Relaxed point defects in Sb2POF13 (P21/c)

Each is one defect in a periodic cell, named by the atoms that it adds and removes. Nearby atoms may have rearranged, and its site needn't be the most stable one. Unless it was free, the lattice is the bulk crystal's, which may come from another functional.

One interstitial H atom (F104HO8P8Sb16, charge +1), loosely relaxed in r2SCAN+rVV10:
137
Lattice="6.0256 0 9.9822 8.0877 0 -9.5282 0 14.3535 0" pbc="T T T"
F 7.814 3.23 -8.553
F 7.219 6.014 -8.283
O 8.223 9.696 -8.316
F 7.767 12.423 -8.304
F 8.211 0.615 -7.835
Sb 6.383 6.297 -6.619
F 9.768 3.31 -6.425
F 7.609 7.693 -6.299
P 6.046 1.826 -6.156
F 6.099 0.341 -5.95
O 7.341 2.471 -5.904
F 7.951 5.139 -5.915
F 8.469 13.259 -5.871
F 7.922 10.541 -5.744
F 4.934 2.326 -5.274
F 5.489 9.338 -5.306
F 5.731 12.137 -5.128
Sb 8.709 3.566 -4.913
F 5.767 6.426 -4.864
H 11.069 7.207 -4.548
Sb 6.559 10.611 -4.48
F 10.013 7.647 -4.396
F 9.923 4.787 -4.178
F 10.205 12.046 -4.095
F 9.369 2.068 -4.037
F 7.336 3.901 -3.698
F 7.634 8.987 -3.704
F 6.628 1.152 -3.4
O 7.842 11.723 -3.39
F 8.954 13.943 -3.334
P 9.096 12.464 -3.167
F 7.963 6.492 -3.128
F 5.589 10.495 -2.898
F 4.939 4.998 -2.717
Sb 9.002 7.962 -2.675
F 2.593 9.686 -2.729
F 9.915 9.587 -2.626
F 4.421 14.2 -2.573
F 12.153 5.112 -2.373
F 11.456 14.225 -2.404
F 3.015 6.997 -2.115
F 2.523 12.306 -1.973
F 4.952 2.492 -1.86
F 12.032 2.532 -1.763
F 10.343 6.986 -1.832
F 9.617 12.25 -1.782
Sb 5.792 0.81 -1.744
F 2.218 3.632 -1.73
Sb 12.827 0.836 -1.571
F 9.247 3.664 -1.536
F 6.932 13.69 -1.514
P 5.508 5.24 -1.356
F 5.592 6.737 -1.229
O 6.82 4.615 -1.146
F 8.055 8.274 -1.097
F 7.38 1.903 -0.972
P 12.661 5.276 -0.969
F 12.682 6.76 -0.746
F 7.417 11.044 -0.681
F 4.451 4.819 -0.372
F 4.836 12.003 -0.424
F 5.35 9.263 -0.261
Sb 1.144 3.434 -0.218
F 12.239 9.404 -0.183
F 11.564 4.748 -0.083
F 11.812 12.153 -0.105
F 5.165 0.625 0.001
Sb 8.14 3.519 -0.043
F 12.147 0.725 0.159
F 1.939 13.623 0.273
F 2.542 9.588 0.514
Sb 5.973 10.852 0.488
F 8.956 13.735 0.462
F 2.27 2.173 0.554
F 1.865 4.925 0.639
F 8.767 5.113 0.693
Sb 12.952 10.903 0.664
F 9.286 2.379 0.873
F 9.66 9.508 0.861
F 6.699 3.318 1.128
F 1.413 7.584 1.19
P 1.447 9.069 1.406
F 6.738 12.458 1.428
F 6.069 6.048 1.576
O 7.285 9.752 1.596
F 8.484 7.616 1.725
P 8.584 9.113 1.834
F 7.188 0.679 1.966
F 4.854 10.706 1.971
Sb 1.262 13.512 2.004
F 4.463 2.121 2.214
F 3.783 7.368 2.223
F 11.889 10.696 2.184
F 2.061 11.818 2.198
Sb 8.323 13.555 2.205
F 9.16 11.871 2.332
F 11.591 2.029 2.424
F 11.071 7.347 2.587
F 2.632 0.126 2.834
F 1.964 9.236 2.807
F 9.692 0.164 3.038
F 4.175 4.775 3.083
Sb 5.09 6.4 3.13
F 11.514 4.655 3.178
F 9.137 9.367 3.2
F 8.487 3.904 3.337
P 4.991 1.905 3.597
F 6.134 7.869 3.572
F 5.15 0.426 3.754
O 6.236 2.662 3.819
F 7.475 13.226 3.859
F 6.761 10.465 4.14
F 6.44 5.383 4.193
F 3.88 2.3 4.531
F 4.734 12.302 4.509
F 4.175 9.583 4.62
F 4.061 6.752 4.819
Sb 7.528 3.752 4.923
F 8.335 7.905 5.321
Sb 5.395 10.793 5.365
F 8.361 2.209 5.526
F 9.173 12.032 5.721
F 8.604 5.005 5.772
F 6.18 3.788 6.204
F 5.623 1.086 6.306
F 6.158 9.212 6.352
O 6.769 11.878 6.357
F 8.009 14.009 6.42
P 8.063 12.523 6.612
F 6.483 6.656 6.759
F 4.338 11.031 6.881
Sb 7.714 8.049 7.074
F 5.872 13.728 8.271
F 6.323 1.924 8.742
F 6.871 8.349 8.731
O 5.887 4.658 8.765
F 6.279 11.116 8.998

One interstitial H atom (F104HO8P8Sb16, charge -1), loosely relaxed in r2SCAN+rVV10:
137
Lattice="6.0256 0 9.9822 8.0877 0 -9.5282 0 14.3535 0" pbc="T T T"
F 7.843 3.37 -8.599
F 7.163 6.272 -8.335
F 7.77 12.401 -8.196
F 8.407 0.644 -8.086
O 8.219 9.708 -8.133
Sb 9.334 13.517 -7.417
Sb 6.345 6.37 -6.635
F 9.772 3.361 -6.469
F 7.577 7.704 -6.162
P 6.006 1.897 -6.138
F 7.86 5.092 -6.068
F 5.895 0.407 -6.04
O 7.372 2.425 -5.979
F 8.237 13.555 -5.904
F 7.772 10.513 -5.569
F 4.975 2.489 -5.215
F 5.573 12.083 -5.202
Sb 8.686 3.596 -4.969
F 5.665 6.292 -4.903
F 5.511 9.361 -4.75
F 9.809 4.905 -4.265
Sb 6.533 10.831 -4.203
F 9.397 2.129 -4.079
F 9.645 8.055 -4.094
F 10.113 13.254 -4.117
F 7.288 3.934 -3.788
F 9.618 11.139 -3.799
F 6.652 1.163 -3.731
O 7.631 12.258 -3.41
F 7.574 9.483 -3.05
P 9.149 12.527 -3.144
F 7.552 6.814 -3.022
F 4.464 14.071 -3.029
F 4.965 4.818 -2.664
F 5.411 11.006 -2.702
F 2.568 9.741 -2.539
F 8.768 13.96 -2.53
F 12.069 5.094 -2.43
Sb 8.853 8.017 -2.406
F 11.562 14.214 -2.171
Sb 5.973 0.451 -2.061
F 3.067 7.013 -2.134
F 2.493 12.414 -2.018
F 5.04 2.107 -1.801
F 2.208 3.901 -1.791
F 9.988 9.363 -1.79
F 9.722 12.092 -1.783
F 9.948 6.668 -1.696
F 12.052 2.584 -1.643
F 9.434 3.875 -1.575
Sb 12.91 0.919 -1.459
P 5.553 5.133 -1.32
O 6.927 4.661 -1.151
F 5.447 6.626 -1.19
F 7.656 2.032 -1.104
P 12.584 5.36 -1.051
F 12.57 6.856 -0.921
F 7.88 8.171 -0.783
F 7.228 11.147 -0.631
Sb 1.156 3.648 -0.273
F 4.564 4.586 -0.32
F 5.258 9.198 -0.295
F 4.596 11.882 -0.162
Sb 8.304 3.529 -0.122
F 11.547 4.854 -0.09
F 12.324 9.359 -0.085
F 11.893 12.142 -0.046
F 4.441 0.082 0.055
H 4.199 13.527 0.072
F 12.314 0.821 0.302
F 8.539 13.631 0.267
F 2.069 13.274 0.446
F 2.346 2.435 0.478
F 1.82 5.155 0.596
Sb 5.881 10.71 0.578
F 8.86 5.096 0.74
F 9.507 2.415 0.773
F 2.528 9.638 0.751
Sb 12.975 10.874 0.773
F 9.675 9.444 0.901
F 6.901 3.3 1.111
F 6.12 6.187 1.396
F 1.424 7.609 1.385
P 1.439 9.085 1.637
O 7.281 9.669 1.576
F 6.52 12.337 1.569
F 8.534 7.559 1.825
F 6.925 0.583 1.869
P 8.588 9.056 1.859
F 4.813 10.451 2.079
Sb 8.155 13.533 2.087
F 4.564 2.064 2.188
F 11.833 10.689 2.231
F 9.049 11.88 2.191
F 3.849 7.35 2.289
F 11.515 2.194 2.466
F 1.953 11.848 2.61
F 9.57 0.215 2.71
F 11.068 7.545 2.689
F 4.449 4.663 2.763
F 2.633 0.172 2.857
F 11.441 4.791 2.943
Sb 5.235 6.347 3.048
F 1.934 9.239 3.039
F 9.097 9.41 3.222
F 8.771 3.531 3.364
F 6.319 7.823 3.458
P 5.056 1.923 3.595
O 6.365 2.554 3.81
F 6.832 5.253 3.771
F 7.466 13.267 3.82
F 5.075 0.448 3.868
F 6.755 10.457 4.235
F 3.966 2.478 4.473
F 4.688 12.216 4.479
F 4.231 9.448 4.697
Sb 7.651 3.749 4.833
F 4.551 6.356 4.78
F 8.367 8.084 5.394
Sb 5.342 10.752 5.422
F 8.75 5.034 5.606
F 8.328 2.273 5.738
F 9.047 11.981 5.667
F 6.216 4.001 6.001
F 7.957 14.04 6.31
F 5.608 1.189 6.373
O 6.673 11.942 6.398
F 6.162 9.267 6.514
P 7.996 12.564 6.568
F 6.567 6.682 6.747
F 4.276 11.036 6.916
Sb 7.74 8.092 7.15
F 6.04 13.872 8.377
F 6.408 2.096 8.7
O 5.834 4.793 8.706
F 6.917 8.253 8.84
F 6.327 11.087 9.129

One interstitial H atom (F104HO8P8Sb16, charge -3), loosely relaxed in r2SCAN+rVV10:
137
Lattice="6.0256 0 9.9822 8.0877 0 -9.5282 0 14.3535 0" pbc="T T T"
F 7.9 2.761 -9.007
O 8.096 9.683 -8.234
F 7.756 12.44 -8.095
F 8.615 0.574 -7.861
F 6.857 5.9 -7.643
F 9.139 4.38 -7.445
F 9.631 9.058 -6.367
P 5.985 2.149 -6.327
O 7.032 3.173 -6.267
F 6.478 0.739 -6.161
Sb 5.765 6.581 -6.246
F 6.907 8.092 -6.197
F 7.49 10.855 -5.804
F 8.673 13.334 -5.77
F 10.363 6.148 -5.496
F 9.308 2.017 -5.377
F 4.908 2.31 -5.282
F 4.873 10.122 -5.301
Sb 8.655 3.794 -5.052
F 6.959 5.674 -5.024
H 10.718 6.631 -4.749
F 4.814 7.198 -4.749
Sb 6.457 10.446 -4.245
F 8.621 8.398 -4.05
F 5.884 12.261 -4.011
F 10.669 12.838 -3.922
F 7.496 3.137 -3.667
F 6.27 0.723 -3.459
F 10.992 7.37 -3.435
O 8.552 11.63 -3.345
F 8.813 14.156 -3.304
F 5.178 4.473 -3.165
P 9.394 12.77 -3.086
F 8.792 5.957 -3.03
F 11.14 1.148 -2.579
Sb 9.362 7.685 -2.468
F 3.132 7.049 -2.35
F 5.665 6.461 -1.977
F 4.272 13.944 -2.006
F 10.004 9.363 -1.933
F 2.455 12.007 -1.937
P 5.646 4.97 -1.826
F 12.321 5.458 -1.847
Sb 5.847 0.525 -1.652
F 5.019 2.228 -1.72
F 9.438 3.566 -1.68
F 9.927 12.857 -1.668
F 1.645 3.481 -1.55
F 7.744 7.946 -1.553
F 7.042 13.449 -1.491
F 12.692 2.954 -1.388
O 6.953 4.462 -1.407
F 7.552 1.726 -1.289
F 1.159 8.605 -1.28
F 6.649 10.43 -1.319
F 3.978 9.976 -0.956
F 4.525 4.668 -0.879
F 10.116 6.868 -0.941
P 12.662 5.569 -0.388
Sb 8.222 3.324 -0.285
F 12.276 9.575 -0.219
F 12.49 7.031 -0.073
F 12.001 0.719 -0.047
F 11.839 12.315 0.032
F 5.67 8.35 0.15
Sb 5.481 10.223 0.143
F 5.179 12.065 0.105
F 5.624 0.542 0.196
F 2.407 5.37 0.188
Sb 1.304 3.855 0.251
F 11.551 4.836 0.316
F 2.041 13.219 0.333
F 9.373 2.184 0.614
F 8.748 4.879 0.597
F 2.605 2.63 0.8
F 6.742 3.071 0.823
F 9.663 9.854 0.78
Sb 12.91 11.008 0.786
F 9.111 13.707 0.813
F 2.418 9.238 0.95
F 6.053 5.811 1.123
F 8.341 7.912 1.054
O 7.26 10.171 1.224
F 0.973 7.436 1.516
P 8.441 9.349 1.503
P 1.175 8.914 1.719
F 4.669 10.169 1.832
F 6.795 12.787 1.894
F 4.649 1.859 2.148
F 3.865 7.206 2.083
Sb 1.425 13.348 2.09
F 11.734 10.751 2.19
F 11.299 2.181 2.334
F 7.594 0.906 2.425
F 2.008 11.575 2.368
F 10.678 7.407 2.46
Sb 8.39 13.545 2.541
F 9.151 11.821 2.711
F 2.987 14.142 2.746
F 4.442 4.604 2.818
Sb 5.319 6.275 2.789
F 6.431 7.783 2.868
F 8.816 9.258 2.947
F 9.923 14.324 3.342
F 8.713 3.397 3.353
P 5.068 1.818 3.584
F 10.782 4.992 3.649
F 6.951 5.244 3.557
O 6.233 2.681 3.789
F 5.278 0.371 3.893
F 6.802 10.283 4.154
F 3.844 2.257 4.34
F 4.834 12.172 4.339
F 7.626 13.372 4.288
F 4.205 9.476 4.508
F 4.913 6.526 4.598
Sb 7.587 3.753 4.793
F 7.9 7.587 5.179
Sb 5.388 10.683 5.295
F 8.74 4.972 5.605
F 8.196 2.281 5.755
F 9.192 12.089 5.793
F 6.164 4.242 5.887
F 5.569 1.507 6.157
O 6.753 11.743 6.34
F 6.052 9.113 6.39
F 8.628 9.628 6.694
P 8.022 12.407 6.674
F 7.896 13.899 6.747
F 4.263 10.949 6.751
Sb 7.703 8.021 6.984
F 6.471 6.626 7.186
F 4.867 13.605 7.351
Sb 4.733 1.079 7.827
F 6.452 0.963 8.6
F 6.266 11.297 9.17
O 5.929 5.159 9.501

One interstitial H atom (F104HO8P8Sb16, charge -2, atomic moments summing to 0.9 μB), loosely relaxed in r2SCAN+rVV10:
137
Lattice="6.0256 0 9.9822 8.0877 0 -9.5282 0 14.3535 0" pbc="T T T"
F 7.839 3.372 -8.583
F 7.237 6.205 -8.333
F 7.722 12.425 -8.194
O 8.201 9.725 -8.137
F 8.342 0.686 -8.039
Sb 9.303 13.543 -7.44
Sb 6.394 6.354 -6.647
F 9.769 3.326 -6.454
F 7.638 7.67 -6.163
P 6.003 1.882 -6.076
F 7.878 5.064 -6.054
F 5.887 0.395 -5.961
O 7.37 2.416 -5.931
F 8.237 13.56 -5.903
F 7.798 10.494 -5.575
F 4.968 2.503 -5.175
F 5.606 12.069 -5.249
Sb 8.701 3.578 -4.944
F 5.679 6.281 -4.927
F 5.537 9.339 -4.794
F 9.837 4.889 -4.269
Sb 6.541 10.816 -4.224
F 9.65 8.075 -4.107
F 10.109 13.231 -4.123
F 9.412 2.115 -4.049
F 7.313 3.946 -3.759
F 9.623 11.119 -3.786
F 6.622 1.207 -3.681
O 7.633 12.243 -3.433
F 7.582 6.785 -3.074
F 7.56 9.457 -3.069
P 9.144 12.511 -3.142
F 4.469 14.09 -3.013
F 5.364 11.005 -2.774
F 4.981 4.797 -2.658
F 2.587 9.726 -2.544
F 8.761 13.946 -2.542
F 12.093 5.104 -2.416
Sb 8.852 8.009 -2.42
F 11.535 14.25 -2.19
F 3.023 6.987 -2.113
Sb 5.967 0.437 -2.003
F 2.463 12.368 -2.037
F 2.222 3.887 -1.762
F 9.985 6.665 -1.751
F 9.966 9.36 -1.778
F 9.726 12.092 -1.782
F 5.049 2.106 -1.725
F 12.055 2.612 -1.658
F 9.457 3.889 -1.591
Sb 12.89 0.936 -1.466
P 5.573 5.135 -1.32
F 5.45 6.627 -1.212
F 7.68 2.062 -1.074
O 6.949 4.675 -1.147
P 12.603 5.367 -1.035
F 12.578 6.861 -0.893
F 7.869 8.074 -0.808
F 7.195 11.125 -0.758
F 5.018 9.177 -0.4
Sb 1.158 3.642 -0.25
F 4.589 4.589 -0.314
F 4.383 11.953 -0.22
Sb 8.348 3.556 -0.116
F 11.567 4.847 -0.078
F 12.333 9.369 -0.105
F 11.882 12.15 -0.074
H 4.346 13.354 -0.066
F 4.451 14.328 -0.074
F 12.283 0.86 0.293
F 8.621 13.763 0.338
F 1.963 13.354 0.389
F 2.337 2.418 0.503
Sb 5.751 10.684 0.511
F 1.833 5.142 0.621
F 8.915 5.141 0.703
F 2.487 9.691 0.681
F 9.574 2.46 0.769
Sb 12.957 10.888 0.763
F 9.705 9.339 0.938
F 6.955 3.378 1.138
F 1.433 7.646 1.344
F 6.121 6.225 1.416
P 1.439 9.124 1.599
O 7.297 9.505 1.62
F 6.514 12.613 1.609
F 8.645 7.453 1.944
P 8.612 8.965 1.914
F 7.037 0.771 1.967
F 4.618 2.046 2.15
F 4.657 10.416 2.12
Sb 8.121 13.578 2.132
F 11.815 10.694 2.218
F 3.816 7.321 2.296
F 9.031 11.931 2.255
F 11.526 2.165 2.519
F 11.172 7.558 2.642
F 1.925 11.869 2.554
F 4.468 4.642 2.723
F 2.616 0.189 2.825
F 9.57 0.221 2.796
F 11.462 4.789 2.926
F 1.958 9.269 2.992
Sb 5.212 6.342 3.058
F 9.174 9.369 3.255
F 8.778 3.564 3.381
P 5.082 1.897 3.564
F 6.284 7.788 3.559
F 5.107 0.424 3.839
O 6.36 2.566 3.833
F 6.813 5.244 3.793
F 7.483 13.354 3.91
F 6.749 10.459 4.207
F 3.957 2.422 4.42
F 4.637 12.215 4.463
F 4.215 9.416 4.727
Sb 7.647 3.753 4.845
F 4.481 6.282 4.772
F 8.388 8.057 5.402
Sb 5.329 10.753 5.376
F 8.746 5.032 5.629
F 9.047 12.001 5.65
F 8.331 2.275 5.744
F 6.227 3.997 6.033
O 6.659 11.96 6.35
F 5.606 1.199 6.373
F 7.961 14.052 6.354
F 6.188 9.282 6.487
P 7.985 12.566 6.548
F 6.538 6.696 6.743
F 4.293 11.031 6.896
Sb 7.729 8.095 7.146
F 6.001 13.879 8.381
F 6.398 2.105 8.712
O 5.855 4.803 8.721
F 6.889 8.27 8.825
F 6.319 11.113 9.132

One interstitial H atom (F104HO8P8Sb16, atomic moments summing to 0.8 μB), loosely relaxed in r2SCAN+rVV10:
137
Lattice="6.0256 0 9.9822 8.0877 0 -9.5282 0 14.3535 0" pbc="T T T"
F 7.817 3.238 -8.592
F 7.212 6.01 -8.219
O 8.237 9.7 -8.246
F 7.741 12.398 -8.217
F 8.205 0.605 -7.858
Sb 6.348 6.33 -6.574
F 9.741 3.414 -6.42
P 6.042 1.848 -6.193
F 7.548 7.74 -6.241
F 6.11 0.362 -6.027
O 7.333 2.502 -5.95
F 7.891 5.182 -5.796
F 8.483 13.302 -5.829
F 7.734 10.472 -5.582
F 4.937 2.305 -5.277
F 5.128 9.605 -5.187
F 5.772 12.295 -5.158
Sb 8.687 3.568 -4.889
F 5.661 6.501 -4.852
F 10.309 7.436 -4.571
Sb 6.354 10.724 -4.334
F 9.357 2.011 -4.128
F 9.902 4.721 -4.073
F 10.16 11.993 -4.034
F 7.299 3.782 -3.664
F 6.624 1.058 -3.431
F 7.031 9.192 -3.358
O 7.773 11.797 -3.325
F 8.998 13.936 -3.268
P 9.065 12.444 -3.101
F 7.79 6.374 -2.911
F 5.262 11.05 -2.849
F 5.036 5.077 -2.733
F 2.632 9.712 -2.744
Sb 8.883 7.962 -2.612
F 4.381 14.195 -2.585
F 9.788 9.684 -2.47
F 12.145 5.192 -2.417
F 11.488 14.202 -2.391
F 3.102 7.015 -2.133
F 4.941 2.5 -1.976
F 2.528 12.298 -1.992
Sb 5.755 0.814 -1.775
F 12.022 2.541 -1.841
F 2.203 3.733 -1.772
F 10.252 6.998 -1.705
F 9.603 12.239 -1.718
Sb 12.843 0.865 -1.601
F 9.236 3.595 -1.545
F 6.883 13.708 -1.441
P 5.561 5.297 -1.35
F 5.657 6.786 -1.195
O 6.823 4.599 -1.088
F 7.327 1.908 -0.995
P 12.638 5.332 -1.008
F 8.005 8.258 -0.949
F 12.706 6.806 -0.746
F 7.32 11.071 -0.734
F 4.446 4.88 -0.424
Sb 1.135 3.494 -0.262
F 5.234 9.304 -0.315
F 4.758 12.061 -0.282
F 12.317 9.385 -0.189
F 11.533 4.805 -0.134
F 11.853 12.141 -0.089
F 5.081 0.712 -0.041
Sb 8.144 3.481 -0.04
F 12.166 0.797 0.134
F 1.903 13.554 0.289
F 2.27 2.225 0.489
Sb 5.929 10.835 0.482
F 8.969 13.642 0.47
F 1.836 4.983 0.607
F 8.838 5.02 0.743
F 2.565 9.572 0.652
Sb 12.971 10.882 0.702
F 9.274 2.269 0.808
F 9.669 9.54 0.797
F 6.736 3.294 1.171
F 1.412 7.581 1.304
F 6.196 6.116 1.376
P 1.449 9.065 1.525
O 7.278 9.714 1.504
F 6.747 12.405 1.455
F 8.531 7.587 1.601
P 8.584 9.081 1.731
F 7.157 0.618 1.894
F 4.884 10.649 2.015
Sb 1.248 13.503 2.033
F 4.506 2.086 2.172
F 3.909 7.351 2.211
F 11.858 10.649 2.177
Sb 8.307 13.522 2.208
F 2.059 11.823 2.274
F 11.561 2.078 2.4
F 9.16 11.858 2.405
F 11.062 7.372 2.576
F 2.628 0.159 2.792
F 4.434 4.691 2.8
F 1.927 9.237 2.934
F 9.659 0.174 3.022
Sb 5.281 6.352 2.996
F 9.1 9.323 3.115
F 11.497 4.675 3.224
F 8.678 3.582 3.322
F 6.351 7.822 3.417
P 5.022 1.885 3.562
F 5.117 0.401 3.741
O 6.299 2.573 3.797
F 6.76 5.28 3.881
F 7.444 13.256 3.864
F 6.798 10.457 4.16
F 3.914 2.342 4.474
F 4.727 12.245 4.51
F 4.244 9.49 4.604
F 4.486 6.474 4.728
Sb 7.616 3.696 4.847
H 3.095 7.043 4.951
F 8.371 7.924 5.319
Sb 5.404 10.739 5.364
F 8.329 2.174 5.638
F 8.73 4.949 5.652
F 9.127 12.029 5.675
F 6.212 3.906 6.055
F 5.63 1.094 6.27
F 6.196 9.189 6.381
O 6.742 11.865 6.376
F 7.979 13.995 6.417
P 8.043 12.508 6.6
F 6.578 6.636 6.798
F 4.34 10.965 6.876
Sb 7.778 8.058 7.081
F 5.899 13.776 8.281
F 6.331 1.985 8.674
O 5.843 4.668 8.724
F 6.969 8.36 8.757
F 6.322 11.142 9.073

One Sb vacancy (F104O8P8Sb15, net moment 1 μB), relaxed in r2SCAN+rVV10:
135
Lattice="6.0256 0 9.9822 2.0621 0 -19.5105 12.0512 14.3535 19.9644" pbc="T T T"
F 5.996 2.545 -11.716
Sb 6.844 0.879 -11.529
P 6.578 5.342 -10.872
F 6.165 0.74 -9.799
F 7.765 3.18 -8.525
F 7.181 5.877 -8.221
F 8.217 0.641 -7.724
F 5.497 2.126 -7.638
F 3.684 0.233 -6.971
F 5.462 4.54 -6.661
F 9.826 2.977 -6.486
P 5.895 1.89 -6.235
F 6.115 0.434 -6.038
F 7.158 2.59 -5.903
F 7.764 5.351 -5.667
F 4.821 2.318 -5.301
O 9.301 3.582 -4.596
F 9.521 7.799 -4.356
F 10.282 4.479 -4.222
F 9.598 2.418 -3.888
F 6.667 1.265 -3.484
F 7.703 6.533 -2.905
Sb 8.832 8.003 -2.643
F 12.113 5.201 -2.3
F 4.932 2.529 -1.988
Sb 5.81 0.875 -1.841
F 10.179 7.032 -1.782
F 9.231 3.754 -1.526
P 5.516 5.316 -1.345
O 6.801 4.621 -1.137
F 7.378 1.965 -1.041
F 12.651 6.818 -0.646
F 12.316 9.4 -0.155
F 5.147 0.685 -0.116
Sb 8.134 3.554 -0.038
F 11.492 4.803 -0.032
F 2.25 2.25 0.6
Sb 12.994 10.894 0.712
F 9.292 2.354 0.782
F 8.765 5.091 0.782
F 9.708 9.465 0.829
F 6.718 3.284 1.137
F 6.076 6.063 1.43
F 8.473 7.556 1.583
O 14.307 9.753 1.738
F 13.783 12.455 1.734
F 7.198 0.645 1.93
F 4.511 2.049 2.205
F 11.901 10.704 2.203
F 10.979 7.073 2.469
F 2.655 0.096 2.886
F 4.401 4.646 2.895
F 9.142 9.234 3.142
F 8.697 3.547 3.38
Sb 12.374 6.238 3.438
F 13.335 7.868 3.544
P 5.037 1.873 3.594
F 5.151 0.391 3.788
O 6.318 2.57 3.803
F 6.796 5.277 3.867
F 14.507 13.234 4.156
F 13.855 10.485 4.362
F 3.947 2.319 4.525
F 11.264 9.568 4.803
Sb 7.597 3.727 4.871
F 11.837 12.281 4.854
F 11.504 6.593 5.063
F 8.353 7.863 5.365
Sb 12.488 10.704 5.601
F 8.295 2.21 5.692
F 8.723 4.944 5.704
F 16.249 12.011 5.903
F 6.18 3.94 6.059
F 5.654 1.153 6.337
F 13.29 9.096 6.523
O 13.868 11.793 6.635
F 15.074 13.959 6.638
P 15.158 12.47 6.831
F 6.575 6.596 6.871
Sb 7.766 8.021 7.12
F 11.467 10.882 7.147
F 11.038 5.116 7.244
F 15.706 9.674 7.48
F 17.528 14.263 7.605
F 9.12 7.011 7.916
F 15.694 12.286 8.216
F 8.197 3.731 8.33
F 12.994 13.783 8.394
F 6.344 1.971 8.762
O 5.817 4.673 8.818
F 11.634 6.798 8.834
F 13.985 8.339 8.974
F 13.421 11.131 9.299
F 10.443 4.857 9.554
F 11.347 9.327 9.672
Sb 7.128 3.509 9.838
F 17.884 12.135 9.904
Sb 12.016 10.854 10.488
F 15.015 13.693 10.468
F 7.833 4.986 10.705
F 8.619 9.469 10.658
F 7.352 7.549 11.314
O 13.361 9.748 11.531
F 12.8 12.433 11.491
P 14.633 9.035 11.742
F 10.938 10.667 11.99
F 9.848 7.302 12.227
Sb 14.376 13.552 12.209
F 15.254 11.906 12.398
F 7.953 9.201 12.934
Sb 11.218 6.339 13.053
F 12.327 7.816 13.355
F 13.557 13.283 13.881
F 12.869 10.438 14.172
F 10.829 12.247 14.507
F 10.277 9.525 14.555
F 10.542 6.457 14.785
Sb 11.457 10.717 15.352
F 15.199 12.015 15.707
F 12.204 9.154 16.372
O 12.803 11.836 16.391
F 14.034 13.976 16.435
P 14.101 12.489 16.62
F 10.374 10.962 16.845
F 14.669 9.677 17.243
F 16.539 14.235 17.254
F 14.617 12.288 18.01
F 11.932 13.768 18.27
F 12.971 8.349 18.764
F 12.345 11.156 19.039
F 16.893 12.073 19.667
F 13.959 13.686 20.283
P 13.497 9.026 21.511
Sb 13.317 13.521 22.02
F 14.131 11.836 22.174
